Relaxed point defects in TaRhO4 (I41md)

Each is one defect in a periodic cell, named by the atoms that it adds and removes. Nearby atoms may have rearranged, and its site needn't be the most stable one. Unless it was free, the lattice is the bulk crystal's, which may come from another functional.

Rh in place of one O atom (O63Rh17Ta16, charge +3), loosely relaxed in r2SCAN:
96
Lattice="6.681 -6.681 6.0312 6.681 6.681 6.0312 -6.681 -6.681 6.0312" pbc="T T T"
O 1.256 0.173 1.322
O 0.032 -1.956 2.912
O 3.339 1.311 3.033
Ta 3.356 -3.32 3.108
O 3.264 -1.315 3.058
Ta 3.346 3.303 3.083
O 1.976 -3.358 4.445
O -1.993 -3.283 4.424
O 4.657 3.332 4.446
Rh -0.009 -3.324 4.504
O 4.696 -3.34 4.468
O 1.313 0.057 4.545
Ta 3.327 0.002 4.599
O 3.316 -5.366 5.943
O -3.157 -5.355 5.966
Rh 3.316 -3.357 5.994
Rh -3.193 -3.27 6.033
O 3.313 -1.356 5.953
O 3.334 1.352 5.975
O -0.046 -4.644 6.066
O 0.021 -2.015 6.051
O 6.674 -2.016 6.092
Ta 6.666 0.038 6.088
O 6.65 2.037 6.071
O 6.663 4.562 6.054
Ta -0.032 -6.646 6.172
Rh -3.36 -6.701 7.529
O -1.395 -6.725 7.505
O 1.343 -6.68 7.478
Rh 3.308 -6.685 7.52
O 5.326 -6.63 7.483
O 4.629 -3.383 7.541
O 1.324 0.035 7.469
Rh 3.316 0.004 7.518
O 5.316 -0.014 7.46
O 8.028 0.027 7.454
O 2.04 -3.362 7.567
O -1.98 -3.265 7.632
Ta 0.035 -3.29 7.611
Ta 6.561 -3.238 7.635
O 4.674 3.341 7.602
Ta 6.752 3.282 7.684
O -0.003 -4.694 8.948
O -0.046 -8.659 8.975
Rh -0.022 -6.683 9.036
Rh 6.675 -6.619 9.019
O 6.642 -4.649 8.967
O 0.052 -1.962 8.993
O 6.722 -1.978 8.989
Rh 6.676 0 9.01
O 6.658 1.963 9.013
Ta 3.365 3.361 9.014
O 3.268 -8.021 9.099
O 3.337 -5.383 9.079
Ta 3.301 -3.412 9.137
O 3.295 -1.347 9.072
O 9.918 -1.348 9.053
O 3.334 1.328 9.088
O 9.994 1.332 9.084
Rh -0.019 -3.385 10.505
O 1.959 -3.376 10.479
O 8.674 -3.353 10.492
O 4.685 -3.315 10.467
Ta 3.465 -0.066 10.515
O 2.02 -10.231 10.627
Rh -0.01 -10.02 10.583
O -1.329 -6.681 10.585
O 1.305 -6.669 10.587
Ta 3.326 -6.672 10.634
O 5.352 -6.71 10.568
Rh 6.676 -3.33 10.554
O 5.388 -0.049 10.566
O 7.922 0.011 10.596
Ta 9.86 -0.001 10.557
O 1.287 0.17 10.688
Rh 1.403 -11.626 12.036
O 3.337 -8.003 12.012
O 3.361 -5.32 11.991
Rh 3.327 -3.33 12.032
O 3.287 -1.319 11.969
O 10.029 -1.327 11.976
Ta 13.08 -0.267 12.009
Ta 6.671 -6.666 12.093
O 6.636 -4.645 12.095
Rh 10.003 -3.336 12.06
O 6.675 -1.993 12.101
O 1.968 -10.207 13.473
O 5.35 -6.693 13.507
Rh 3.342 -6.67 13.563
O 2.031 -3.352 13.598
O 4.617 -3.307 13.59
Ta 6.626 -3.311 13.615
O 8.668 -3.336 13.618
O 6.649 -4.641 15.017
Rh 6.684 -6.62 15.061
O 5.278 -6.659 16.551

Rh in place of one O atom (O63Rh17Ta16, charge -1), loosely relaxed in r2SCAN:
96
Lattice="6.681 -6.681 6.0312 6.681 6.681 6.0312 -6.681 -6.681 6.0312" pbc="T T T"
O 1.342 0.008 1.443
O -0.057 -2.195 2.993
Ta -3.325 -3.35 3.061
Ta 3.336 -3.351 3.074
O 3.35 -1.334 3.052
Rh -0.041 -0.132 3.058
O 3.373 1.3 3.073
O 1.978 -3.369 4.442
O 4.679 -3.337 4.433
O -2.001 -3.396 4.459
Rh -0.013 -3.425 4.542
O 4.646 3.357 4.455
O 1.347 -0.105 4.578
Ta 3.362 -0.018 4.607
O -3.357 -5.336 5.981
O 3.317 -5.341 5.961
O 6.614 -4.624 5.974
Rh 3.305 -3.356 6.006
O 3.357 -1.371 5.972
O 3.329 1.344 5.964
O 6.645 2.01 6.028
Ta -0.023 -6.655 6.118
Ta 6.617 -6.59 6.088
O -0.002 -4.663 6.147
O -0.018 -2.039 6.073
Ta 0.01 -0.017 6.079
Ta 6.697 0.036 6.071
Rh 3.355 3.351 6.052
O 6.655 4.708 6.082
Rh -3.332 -6.705 7.529
O 1.347 -6.658 7.477
Rh 3.329 -6.675 7.537
O 5.318 -6.674 7.49
O -1.366 -6.64 7.495
Ta 6.487 -3.146 7.497
O 1.336 -0.019 7.488
Rh 3.336 -0.019 7.527
O 5.338 -0.03 7.452
O 8.027 0.012 7.463
Ta 6.698 3.35 7.544
O 4.573 -3.363 7.582
O -2.026 -3.326 7.589
Ta -0.003 -3.318 7.623
O 2.017 -3.333 7.584
O 4.678 3.302 7.586
Rh 7.637 -4.767 8.597
O 0.001 -8.69 8.935
Rh -0.005 -6.684 9.024
O -0.02 -4.672 8.998
O -0.011 -1.969 9
O 6.647 -1.962 8.985
Rh 6.674 0.022 9.031
O 6.703 1.997 8.964
O 3.352 -8.007 9.083
O 3.316 -5.359 9.094
Ta 9.97 -3.306 9.08
O 3.342 -1.325 9.103
O 10.026 -1.289 9.077
O 3.332 1.303 9.073
O 10.012 1.309 9.09
Ta 3.299 -3.35 9.181
O 4.729 -3.385 10.436
Rh 0.001 -10.012 10.477
O 2.003 -10.032 10.464
Rh -0.048 -3.312 10.549
O 1.944 -3.327 10.509
Rh 6.746 -3.297 10.507
O -1.32 -6.696 10.584
O 1.322 -6.661 10.571
Ta 3.336 -6.693 10.616
O 5.33 -6.697 10.623
O 8.738 -3.204 10.559
O 1.313 0.017 10.606
Ta 3.324 0.016 10.62
O 5.355 0.044 10.595
O 7.98 0.003 10.602
Ta 9.985 -0.013 10.626
Rh 3.337 -10.019 12.05
O 0.047 -8.639 11.971
O 3.331 -8.029 11.992
O 3.329 -5.333 11.981
Rh 3.352 -3.345 12.026
O 3.356 -1.352 11.981
O 10.034 -1.34 12.017
O 6.745 -4.697 12.06
O 6.603 -1.931 12.223
O 5.344 -6.671 13.5
Ta 6.678 -3.341 13.539
O 2.012 -9.864 13.568
Rh 3.346 -6.672 13.552
O 4.644 -3.387 13.587
O 2.041 -3.335 13.571
O 8.7 -3.344 13.616
O 6.665 -4.664 14.987
Rh 6.675 -6.657 15.076
O 5.339 -6.676 16.628

Rh in place of one O atom (O63Rh17Ta16, charge +2, atomic moments summing to 1 μB), loosely relaxed in r2SCAN:
96
Lattice="6.681 -6.681 6.0312 6.681 6.681 6.0312 -6.681 -6.681 6.0312" pbc="T T T"
O 1.277 0.033 1.404
O 0.024 -1.976 2.931
O 3.327 1.3 3.036
Ta 3.382 -3.335 3.108
O 3.311 -1.327 3.06
Ta 3.329 3.301 3.07
O 1.983 -3.359 4.434
O -1.981 -3.282 4.429
O 4.654 3.324 4.426
O 4.719 -3.377 4.482
Rh -0.001 -3.333 4.506
O 1.324 0.026 4.559
Ta 3.339 -0.002 4.6
O 3.301 -5.352 5.928
O -3.206 -5.346 5.953
Rh 3.309 -3.354 5.989
Rh -3.244 -3.278 6.002
O 0.01 -2.011 6.048
O 3.323 -1.355 5.958
O 3.342 1.352 5.967
O -0.038 -4.651 6.067
O 6.677 -2.019 6.107
Ta 6.673 0.024 6.088
O 6.665 2.023 6.07
O 6.701 4.554 6.057
Ta -0.03 -6.666 6.151
Rh -3.36 -6.714 7.532
O -1.392 -6.697 7.484
O 1.342 -6.671 7.463
Rh 3.307 -6.666 7.516
O 5.31 -6.635 7.517
O 4.602 -3.384 7.547
O 1.324 0.036 7.479
Rh 3.316 0.009 7.522
O 5.316 -0.017 7.457
O 8.032 0.02 7.457
O -2.014 -3.3 7.602
Ta 0.012 -3.291 7.595
O 2.022 -3.346 7.563
Ta 6.528 -3.274 7.628
O 4.695 3.358 7.559
Ta 6.738 3.278 7.677
O -0.032 -8.629 8.931
O -0.013 -4.682 8.945
Ta 3.365 -9.98 9.031
Rh -0.019 -6.667 9.017
Rh 6.682 -6.652 9.048
O 6.643 -4.668 8.98
O 0.023 -1.973 8.991
O 6.708 -1.993 8.983
Rh 6.674 -0.012 9.009
O 6.658 1.954 9.011
O 3.334 -7.973 9.066
O 3.314 -5.364 9.077
Ta 3.277 -3.388 9.143
O 9.933 -1.35 9.052
O 3.274 -1.33 9.079
O 3.333 1.338 9.088
O 10.017 1.319 9.083
O 2.059 -9.961 10.475
Rh -0.027 -3.387 10.508
O 1.95 -3.369 10.494
O 8.665 -3.355 10.483
O 4.674 -3.318 10.461
Rh 6.667 -3.334 10.549
Ta 3.435 -0.038 10.539
Rh 0.032 -10.027 10.605
O -1.32 -6.681 10.58
O 1.301 -6.677 10.577
Ta 3.323 -6.677 10.621
O 5.345 -6.68 10.594
O 5.373 -0.04 10.563
O 7.936 0 10.586
Ta 9.885 -0.006 10.567
O 1.267 0.191 10.699
O 3.336 -8.005 12.004
O 3.347 -5.326 11.99
Rh 3.327 -3.337 12.041
Rh 10.013 -3.336 12.046
O 3.293 -1.332 11.965
O 10.031 -1.33 11.978
Rh 1.31 -11.614 12.09
Ta 6.669 -6.648 12.104
O 6.653 -4.641 12.095
O 6.67 -2.003 12.095
Ta 13.099 -0.261 12.073
O 1.948 -10.205 13.488
O 5.349 -6.696 13.51
Rh 3.344 -6.675 13.558
O 2.039 -3.364 13.614
O 4.633 -3.33 13.592
Ta 6.657 -3.309 13.644
O 8.693 -3.325 13.6
O 6.679 -4.649 15.032
Rh 6.681 -6.628 15.075
O 5.3 -6.675 16.587

Rh in place of one Ta atom (O64Rh17Ta15, charge -2), loosely relaxed in r2SCAN:
96
Lattice="6.681 -6.681 6.0312 6.681 6.681 6.0312 -6.681 -6.681 6.0312" pbc="T T T"
O 1.284 -0.206 1.503
O -0.025 -2.002 2.983
Rh 0.003 0.002 3.014
Ta -3.329 -3.352 3.074
Ta 3.333 -3.35 3.08
O 3.339 -1.328 3.061
O 3.306 1.327 3.05
O 4.683 3.337 4.447
O -1.995 -3.354 4.459
Rh -0.005 -3.354 4.509
O 1.989 -3.348 4.455
O 4.69 -3.349 4.455
O 1.353 -0.005 4.594
Ta 3.351 0.002 4.574
O -3.377 -5.326 5.97
O 3.356 -5.327 5.967
Rh 3.342 -3.339 6.018
O 3.359 -1.344 5.956
O 3.358 1.347 5.958
Rh 3.346 3.343 6.02
Ta -0.001 -6.681 6.073
O 0.003 -4.659 6.077
O 6.705 -4.663 6.084
O -0.006 -2.023 6.068
O 6.681 -2.014 6.069
Ta 0.001 0 6.074
Ta 6.682 0.014 6.103
O 6.681 2.026 6.074
O 6.655 4.648 6.057
Rh -3.407 -6.681 7.521
O -1.354 -6.668 7.452
O 1.355 -6.686 7.45
Rh 3.397 -6.682 7.522
O 5.396 -6.64 7.534
O 1.35 -0.001 7.458
Rh 3.344 0.001 7.52
O 5.332 0.001 7.466
O 8.031 0.002 7.465
Ta 6.674 -3.396 7.557
O -2.024 -3.34 7.578
Ta -0.001 -3.342 7.598
O 2.022 -3.333 7.577
O 4.649 -3.326 7.577
O 4.653 3.33 7.578
Ta 6.686 3.432 7.567
O -0.002 -8.679 8.971
Rh 0.002 -6.682 9.014
O 0.004 -4.689 8.964
O 6.704 -4.679 8.984
O -0.004 -1.993 8.971
O 6.682 -2.01 8.963
Rh 6.682 0.006 9.036
O 6.68 2.018 8.953
O 3.361 -8.006 9.087
O 3.35 -5.352 9.085
Ta 3.347 -3.326 9.11
Ta 10.008 -3.324 9.105
O 3.354 -1.319 9.075
O 10.013 -1.317 9.076
O 3.351 1.321 9.073
O 10.009 1.322 9.074
O 1.996 -10.021 10.482
Rh -0.006 -3.33 10.545
O 1.99 -3.335 10.482
O 4.69 -3.336 10.485
Rh 6.684 -3.331 10.537
O 8.675 -3.328 10.489
O 1.34 -0.005 10.505
Rh 0.004 -10.039 10.555
O -1.307 -6.674 10.58
O 1.309 -6.68 10.582
Ta 3.332 -6.676 10.605
O 5.331 -6.657 10.627
Ta 3.267 0.003 10.63
O 5.354 0.008 10.591
O 8.01 0.006 10.592
Ta 10.097 0.005 10.63
O 3.33 -8.024 11.986
O 3.319 -5.332 11.99
Rh 3.338 -3.337 12.049
O 3.332 -1.351 11.99
O 10.048 -1.351 11.996
Rh 3.335 -10.019 12.05
O 6.687 -4.658 12.101
O 6.677 -2.023 12.104
Rh 0.003 -0.005 12.057
O 5.333 -6.677 13.491
O 2.028 -10 13.607
Rh 3.339 -6.678 13.552
O 2.031 -3.346 13.611
O 4.658 -3.345 13.607
Ta 6.68 -3.338 13.628
O 8.705 -3.338 13.608
Rh 6.682 -6.678 15.049
O 6.686 -4.684 15.005
O 5.345 -6.658 16.538

Rh in place of one Ta atom (O64Rh17Ta15, charge -1, atomic moments summing to 0.9 μB), loosely relaxed in r2SCAN:
96
Lattice="6.681 -6.681 6.0312 6.681 6.681 6.0312 -6.681 -6.681 6.0312" pbc="T T T"
O 1.282 -0.157 1.502
O -0.012 -2.001 2.98
O 3.301 1.322 3.047
Ta -3.331 -3.349 3.073
Ta 3.337 -3.345 3.08
O 3.332 -1.321 3.054
O 4.685 3.335 4.446
O -1.995 -3.356 4.456
Rh -0.002 -3.353 4.511
O 1.992 -3.348 4.455
O 4.691 -3.348 4.454
O 1.326 -0.005 4.567
Ta 3.349 0.003 4.574
Rh 6.671 -6.687 6.036
O -3.382 -5.329 5.966
O 3.363 -5.334 5.966
Rh 3.344 -3.342 6.018
O 3.348 -1.346 5.951
O 3.344 1.35 5.954
Rh 3.348 3.346 6.019
Ta 0.002 -6.68 6.084
O 0.008 -4.662 6.076
O 6.705 -4.666 6.083
O -0.006 -2.023 6.068
O 6.677 -2.014 6.068
Ta 6.677 0.014 6.102
O 6.681 2.027 6.071
O 6.669 4.649 6.058
Rh -3.407 -6.68 7.518
O -1.36 -6.668 7.453
O 1.383 -6.685 7.457
Rh 3.415 -6.68 7.52
O 5.402 -6.682 7.525
O 1.35 -0.003 7.46
Rh 3.34 0.001 7.519
O 5.329 0.002 7.464
O 8.028 0.001 7.463
Ta 6.683 -3.376 7.559
O -2.023 -3.346 7.577
Ta -0.001 -3.341 7.599
O 2.025 -3.336 7.576
O 4.655 -3.335 7.577
O 4.658 3.336 7.579
Ta 6.694 3.409 7.571
O 0 -8.681 8.974
Rh 0.008 -6.682 9.013
Rh 6.674 -6.679 9.037
O 0.007 -4.689 8.967
O 6.701 -4.677 8.985
O -0.005 -1.993 8.973
O 6.681 -2.009 8.967
Rh 6.679 0.005 9.036
O 6.682 2.013 8.957
O 3.37 -7.997 9.083
O 3.36 -5.359 9.08
Ta 3.346 -3.326 9.109
Ta 10.011 -3.331 9.104
O 3.342 -1.313 9.078
O 10.015 -1.319 9.074
O 3.336 1.317 9.077
O 10.009 1.324 9.071
O 1.997 -10.016 10.481
Rh -0.004 -3.329 10.543
O 1.992 -3.339 10.481
O 4.69 -3.334 10.484
Rh 6.685 -3.333 10.54
O 8.677 -3.327 10.49
O 1.306 -0.005 10.547
Rh 0.004 -10.039 10.554
O -1.31 -6.673 10.572
O 1.309 -6.681 10.58
Ta 3.33 -6.676 10.617
O 5.339 -6.659 10.619
Ta 3.282 0.004 10.627
O 5.355 0.008 10.601
O 8.005 0.005 10.592
Ta 10.081 0.004 10.61
Rh 3.337 -10.021 12.05
O 3.337 -8.028 11.986
O 3.324 -5.328 11.991
Rh 3.338 -3.336 12.048
O 3.322 -1.349 11.989
O 10.054 -1.342 11.994
Ta 6.677 -6.682 12.119
O 6.689 -4.659 12.101
O 6.679 -2.019 12.105
O 5.33 -6.677 13.495
O 2.029 -9.997 13.606
Rh 3.336 -6.679 13.551
O 2.033 -3.345 13.609
O 4.658 -3.342 13.606
Ta 6.681 -3.34 13.627
O 8.707 -3.333 13.607
O 6.686 -4.684 15.006
Rh 6.68 -6.678 15.055
O 5.345 -6.66 16.548

Ta in place of one O atom (O63Rh16Ta17, charge +1, atomic moments summing to 1.9 μB), loosely relaxed in r2SCAN:
96
Lattice="6.681 -6.681 6.0312 6.681 6.681 6.0312 -6.681 -6.681 6.0312" pbc="T T T"
Rh 0.337 -0.1 2.818
O -0.038 -2.153 3.045
Ta -3.327 -3.331 3.094
Ta 3.326 -3.323 3.058
Ta 3.377 3.289 3.168
O 4.674 -3.368 4.445
O -1.98 -3.363 4.473
O 2.024 -3.32 4.49
O 4.712 3.337 4.507
Rh 0.014 -3.397 4.584
Ta 3.359 -0.03 4.62
O 1.379 -0.027 4.672
O 3.297 -5.369 5.947
O -3.27 -5.317 5.947
Rh -3.33 -3.368 6.013
Rh 3.378 -3.39 6.033
O 3.422 -1.375 5.99
O 3.352 1.364 5.968
Ta 6.716 -6.6 6.065
O 0.016 -4.72 6.141
O -0.074 -1.961 6.082
O 6.588 -2.026 6.065
O 6.69 1.997 6.108
O 6.622 4.74 6.127
Ta 6.62 0.005 6.151
O -5.147 -6.619 7.229
Rh -3.236 -6.675 7.479
O -1.284 -6.655 7.489
O 1.311 -6.688 7.501
Rh 3.269 -6.694 7.51
O 5.267 -6.458 7.489
Ta -0.117 -3.334 7.504
O 1.974 -3.322 7.504
O 1.334 0.014 7.474
Rh 3.327 0.03 7.515
O 5.297 0.035 7.508
O 8.026 -0.036 7.475
O -2.065 -3.365 7.568
Ta 6.854 -3.281 7.585
O 4.633 3.358 7.563
Ta 6.664 3.368 7.569
O 4.729 -3.588 7.731
O 6.68 -1.95 8.927
O -0.03 -8.638 8.976
Rh -0.013 -6.639 9.048
O 0.012 -4.604 9.012
Ta 3.087 -3.185 9.027
O 0.012 -2.048 8.998
Rh 0.002 -0.017 9.032
Rh 6.679 0.035 9.036
O 6.702 2.026 9.006
O -3.313 -7.979 9.066
O 3.341 -7.972 9.126
O -3.291 -5.39 9.085
O 3.266 -5.354 9.088
Ta 5.352 -5.118 9.101
O 10.053 -1.359 9.088
O 3.349 -1.298 9.052
O 3.335 1.324 9.089
O 9.986 1.327 9.077
O 4.625 -3.526 10.38
Rh 6.647 -3.336 10.411
Rh -0.02 -10.011 10.517
O 1.99 -10.002 10.479
O 8.641 -3.354 10.451
O 1.995 -3.3 10.543
O 1.258 -6.695 10.62
O -1.311 -6.65 10.619
O 5.236 -6.461 10.626
Rh -0.007 -3.322 10.593
O 1.336 -0.024 10.572
Ta 3.366 0.032 10.648
O 5.367 0.008 10.581
O 8.011 -0.019 10.57
Ta 10.039 -0.015 10.58
Ta 3.181 -6.761 10.727
O 3.328 -8.074 12.048
O 3.223 -5.342 12.031
O 3.447 -1.372 11.956
O 10.004 -1.342 11.99
O 0.028 -11.301 12.051
Ta 6.702 -6.598 12.131
O 6.692 -4.614 12.066
Rh 3.356 -3.368 12.064
Rh 10 -3.332 12.059
Ta 6.711 -0.077 12.108
O 6.689 -2.006 12.19
O 5.332 -6.651 13.511
O 2.084 -10.109 13.632
Rh 3.333 -6.692 13.583
O 4.665 -3.382 13.621
O 2.021 -3.266 13.591
O 8.714 -3.329 13.63
Ta 6.688 -3.317 13.656
O 6.697 -4.704 15.007
O 5.368 -6.672 16.613

Ta in place of one O atom (O63Rh16Ta17, charge +3), loosely relaxed in r2SCAN:
96
Lattice="6.681 -6.681 6.0312 6.681 6.681 6.0312 -6.681 -6.681 6.0312" pbc="T T T"
O 1.374 0 1.392
Ta 3.343 -3.341 3.046
Rh 0.173 -0.042 2.963
Ta -3.315 -3.362 3.095
O -0.008 -2.162 3.077
O 3.354 -1.32 3.05
O 3.334 1.298 3.059
Ta 3.349 3.288 3.166
O -1.967 -3.399 4.482
O 2.053 -3.356 4.516
O 4.682 -3.38 4.452
O 4.697 3.341 4.483
Rh 0.032 -3.427 4.597
O 1.369 -0.028 4.606
Ta 3.368 -0.041 4.613
O 3.329 -5.385 5.961
O -3.331 -5.331 5.982
Rh -3.339 -3.374 6.006
Rh 3.395 -3.405 6.031
O 6.63 -1.926 5.988
O 3.419 -1.381 5.985
O 3.349 1.355 5.959
O 6.718 -4.652 6.083
O -0.063 -1.976 6.065
Ta 6.626 0.155 6.127
O 6.69 2.067 6.07
O 6.618 4.719 6.118
Ta 0.031 -6.749 6.157
O 0.018 -4.73 6.153
Ta 6.846 -3.137 7.394
O 8.03 -0.015 7.445
Rh -3.331 -6.689 7.525
O -1.355 -6.668 7.484
O 1.383 -6.71 7.502
Rh 3.336 -6.699 7.531
O 5.398 -6.41 7.539
Ta -0.139 -3.339 7.521
O 1.974 -3.326 7.492
O 1.347 0.021 7.48
Rh 3.341 0.029 7.512
O 5.31 0.041 7.484
O -2.078 -3.367 7.568
O 4.643 3.348 7.562
Ta 6.665 3.388 7.633
O 4.764 -3.579 7.738
O 6.681 -1.979 8.9
O -0.02 -8.685 8.973
Rh -0.009 -6.666 9.023
O 0.015 -4.627 8.992
Ta 3.031 -3.144 9.034
O 0.025 -2.024 8.976
Rh 0.003 -0.005 9.043
Rh 6.689 0.019 9.019
O 6.707 1.995 9.001
O 3.376 -7.988 9.126
O 3.279 -5.334 9.101
O 10.032 -1.356 9.085
O 3.345 -1.281 9.06
O 3.357 1.306 9.096
O 9.984 1.312 9.073
Ta 5.306 -5.007 9.154
O 4.6 -3.48 10.398
Rh 6.638 -3.324 10.392
Rh -0.007 -10.02 10.521
O 1.992 -10.01 10.472
O 5.305 -6.497 10.538
O 8.627 -3.344 10.457
O 1.265 -6.683 10.59
O -1.3 -6.632 10.584
Rh -0.025 -3.305 10.562
O 1.975 -3.289 10.554
O 1.374 -0.008 10.591
O 5.407 -0.013 10.589
O 7.977 -0.032 10.581
Ta 9.967 -0.023 10.575
Ta 3.174 -6.786 10.705
Ta 3.454 0.034 10.674
O 3.351 -8.079 12.034
O 3.29 -5.359 12.001
O 6.678 -4.642 12.042
O 3.393 -1.372 11.981
O 10.027 -1.337 12.007
Ta 0.05 0.014 11.986
Rh 3.344 -3.37 12.072
Rh 10.004 -3.336 12.058
Ta 6.724 -6.636 12.15
O 6.693 -2.006 12.203
O 5.346 -6.663 13.511
O 2.044 -10.04 13.608
Rh 3.344 -6.698 13.572
O 4.669 -3.396 13.616
O 8.724 -3.358 13.628
O 2.016 -3.294 13.603
Ta 6.703 -3.348 13.61
O 6.694 -4.691 15.029
O 5.342 -6.674 16.62

Ta in place of one O atom (O63Rh16Ta17, charge +5), loosely relaxed in r2SCAN:
96
Lattice="6.681 -6.681 6.0312 6.681 6.681 6.0312 -6.681 -6.681 6.0312" pbc="T T T"
O 1.349 0.034 1.426
O -0.046 -1.953 2.905
O 3.368 -1.336 3.049
O 3.334 1.254 3.037
Ta 3.406 3.191 3.108
O -1.987 -3.337 4.433
O 1.983 -3.258 4.444
O 4.584 -3.517 4.539
Rh -0.003 -3.315 4.513
O 1.327 -0.037 4.538
O 4.717 3.295 4.459
Ta 3.345 0.009 4.62
O 3.121 -5.354 5.903
O -3.318 -5.347 5.943
Ta 5.037 -4.86 5.989
Rh -3.307 -3.342 5.994
Rh 3.145 -3.232 6.033
O 3.342 -1.321 6.009
O 3.307 1.374 5.958
O 6.667 4.52 6.043
O 0.067 -4.651 6.066
O -0.022 -2.01 6.057
O 6.667 -2.024 6.146
Ta 6.676 0.047 6.077
O 6.667 2.03 6.076
Ta 0.018 -6.665 6.19
O 5.512 -6.373 7.299
Rh -3.32 -6.696 7.5
O -1.357 -6.681 7.479
O 1.404 -6.722 7.512
Rh 3.351 -6.668 7.501
O 4.756 -3.561 7.487
O 1.307 -0.009 7.49
Rh 3.32 0.02 7.545
O 5.319 0.042 7.463
O 8.022 -0.018 7.462
O -2.031 -3.388 7.564
Ta -0.04 -3.298 7.602
O 1.995 -3.25 7.64
O 4.597 3.335 7.587
Ta 6.891 -3.154 7.726
Ta 6.53 3.264 7.704
O 0.009 -8.652 8.931
O 0.009 -4.699 8.949
Rh 0.015 -6.685 9.029
Rh 6.71 -6.615 9.02
O 6.768 -4.642 8.96
O -0.06 -1.975 8.988
Rh 6.67 0.026 9.024
O 6.683 1.972 9.033
O 3.393 -7.977 9.052
O 3.337 -5.344 9.055
O 6.645 -1.926 9.065
O 3.447 -1.333 9.057
O 3.346 1.345 9.087
O 9.998 1.331 9.109
Ta 3.262 -9.991 9.17
Ta 3.322 -3.342 9.168
Ta 9.838 -0.177 10.375
Rh 0.004 -3.404 10.501
O 1.999 -3.348 10.488
O 4.697 -3.348 10.512
O 8.686 -3.312 10.458
O 1.398 0.003 10.5
O 1.943 -10.052 10.57
O -1.323 -6.693 10.575
O 1.315 -6.688 10.585
Ta 3.345 -6.666 10.6
O 5.368 -6.617 10.557
Rh 6.695 -3.321 10.576
O 7.961 -0.079 10.559
Ta 3.505 0.025 10.569
O 5.437 0.03 10.612
Rh -0.031 -10.114 10.736
O 3.374 -8.016 11.967
O 3.335 -5.335 12.003
Rh 10.017 -3.318 12.034
O 3.297 -1.334 11.96
O 10.068 -1.274 11.959
Ta 0.313 -0.363 11.98
Ta 6.664 -6.645 12.084
O 6.722 -4.644 12.093
Rh 3.338 -3.344 12.054
O 6.674 -2.006 12.116
Rh 3.35 -6.676 13.536
O 5.343 -6.637 13.498
O 2.089 -10.047 13.575
O 4.668 -3.36 13.617
O 1.941 -3.345 13.591
O 8.732 -3.312 13.597
Ta 6.726 -3.313 13.664
O 3.385 -8.1 15.024
Ta 3.251 -3.287 14.952
Rh 6.666 -6.627 15.054
O 6.69 -4.643 15.091
O 5.376 -6.449 16.792

Ta in place of one O atom (O63Rh16Ta17, charge -1), loosely relaxed in r2SCAN:
96
Lattice="6.681 -6.681 6.0312 6.681 6.681 6.0312 -6.681 -6.681 6.0312" pbc="T T T"
Rh 0.801 0.1 2.87
O 0.004 -1.916 2.983
Ta 3.344 -3.318 3.111
Ta 3.408 3.323 3.192
O 1.891 -3.327 4.251
O -2.039 -3.315 4.435
Rh -0.051 -3.348 4.452
O 4.63 -3.332 4.546
O 4.753 3.379 4.523
Ta 3.367 -0.014 4.622
O 1.378 -0.034 4.819
O -3.249 -5.332 5.901
Ta -0.009 -6.652 6.041
O 3.229 -5.307 5.983
Rh -3.33 -3.376 6.004
O 3.371 -1.337 6.008
O 3.389 1.381 5.97
Ta 6.64 -6.646 6.108
O -0.057 -4.633 6.069
Rh 3.228 -3.313 6.149
O -0.101 -2.029 6.062
O 6.646 -1.975 6.11
O 6.719 2.073 6.07
O 6.656 4.699 6.079
Ta -0.016 -0.044 6.161
Ta 6.626 0.136 6.15
O -5.139 -6.631 7.108
Rh -3.226 -6.673 7.439
O 1.263 -6.651 7.486
Rh 3.236 -6.702 7.484
O -1.286 -6.635 7.494
O 5.212 -6.548 7.497
Ta 6.904 -3.246 7.515
O 1.318 0.001 7.521
Rh 3.32 0.047 7.517
O 8.005 -0.014 7.486
O 5.29 0.051 7.492
Ta -0.114 -3.362 7.615
O -2.076 -3.341 7.583
O 1.88 -3.342 7.605
O 4.659 3.395 7.593
Ta 6.708 3.45 7.665
O 5.078 -3.861 7.939
Ta 3.325 -3.251 8.874
O 6.643 1.993 8.936
O -0.057 -8.705 8.982
Rh -0.038 -6.701 9.049
O -0.034 -4.691 9.004
O -0.048 -1.968 8.965
O 6.72 -2.007 8.954
O 3.43 -1.326 9.018
Rh 6.658 0.009 9.029
Ta 3.287 -10.006 9.084
O -3.305 -7.955 9.063
O 3.276 -7.976 9.112
O -3.212 -5.357 9.095
O 3.379 -5.424 9.081
O 10.023 -1.329 9.123
O 3.317 1.337 9.093
O 10.009 1.322 9.081
Ta 5.555 -5.374 9.19
O 4.655 -3.6 10.413
Rh 6.68 -3.411 10.445
O 2.077 -3.334 10.382
Rh -0.048 -10.006 10.547
O 1.98 -10.014 10.491
O 8.672 -3.385 10.481
Rh 0.061 -3.308 10.532
O -1.313 -6.699 10.642
O 1.231 -6.714 10.619
O 1.304 -0.024 10.558
Ta 3.302 -0.002 10.603
O 5.336 -0.004 10.565
O 7.989 0.019 10.567
Ta 10.012 0.052 10.633
Ta 3.155 -6.771 10.723
O 5.195 -6.551 10.729
O 3.435 -1.389 11.917
O 3.168 -5.355 12.019
Rh 3.332 -3.383 11.996
O 9.97 -1.345 11.963
O 0.05 -11.34 12.077
O 3.276 -8.082 12.062
O 6.665 -4.69 12.102
Rh 10.025 -3.322 12.064
O 6.661 -1.939 12.2
Rh 3.307 -6.694 13.598
O 5.286 -6.657 13.55
O 4.618 -3.377 13.575
O 2.023 -3.259 13.564
Ta 6.619 -3.318 13.55
O 8.679 -3.337 13.588
O 2.123 -10.125 13.655
O 6.656 -4.634 15.022
Rh 6.648 -6.646 15.079
O 5.34 -6.634 16.638
